Relaxed crystal structures

LiLa4AgO8 (Cmmm), relaxed in r2SCAN:
{"group": "Cmmm", "cell": {"a": 5.753, "b": 12.45, "c": 5.753}, "sites": [["Li", "2a", 0, 0, 0], ["Ag", "2c", 0.5, 0, 0.5], ["La", "4i", 0, 0.3513, 0], ["La", "4j", 0, 0.149, 0.5], ["O", "8m", 0.25, 0.25, 0.2496], ["O", "8o", 0.2529, 0, 0.253]]}

La2ThO4Te (P4/mmm), relaxed in r2SCAN:
{"group": "P4/mmm", "cell": {"a": 4.045, "c": 9.458}, "sites": [["Th", "1a", 0, 0, 0], ["La", "2h", 0.5, 0.5, 0.2773], ["O", "4i", 0, 0.5, 0.1454], ["Te", "1b", 0, 0, 0.5]]}

LaYO2Te (Cmcm), relaxed in r2SCAN:
{"group": "Cmcm", "cell": {"a": 5.711, "b": 12.846, "c": 5.696}, "sites": [["Y", "4c", 0, 0.0803, 0.25], ["La", "4c", 0, 0.4037, 0.25], ["Te", "4c", 0, 0.7487, 0.25], ["O", "8e", 0.2416, 0, 0]]}

La4MgO6Te (P4/mmm), relaxed in r2SCAN:
{"group": "P4/mmm", "cell": {"a": 4.091, "c": 12.816}, "sites": [["Mg", "1c", 0.5, 0.5, 0], ["O", "2f", 0, 0.5, 0], ["La", "2g", 0, 0, 0.1425], ["O", "4i", 0, 0.5, 0.2402], ["La", "2h", 0.5, 0.5, 0.3362], ["Te", "1b", 0, 0, 0.5]]}

LaAcO2Te (Cmmm), relaxed in r2SCAN:
{"group": "Cmmm", "cell": {"a": 5.93, "b": 13.427, "c": 5.94}, "sites": [["Te", "2a", 0, 0, 0], ["Te", "2c", 0.5, 0, 0.5], ["La", "4i", 0, 0.3376, 0], ["Ac", "4j", 0, 0.1546, 0.5], ["O", "8m", 0.25, 0.25, 0.2446]]}

LaAcO2Te (I4mm), relaxed in r2SCAN:
{"group": "I4mm", "cell": {"a": 4.194, "c": 13.407}, "sites": [["Te", "2a", 0, 0, 0], ["La", "2a", 0, 0, 0.6572], ["Ac", "2a", 0, 0, 0.3407], ["O", "4b", 0, 0.5, 0.2438]]}
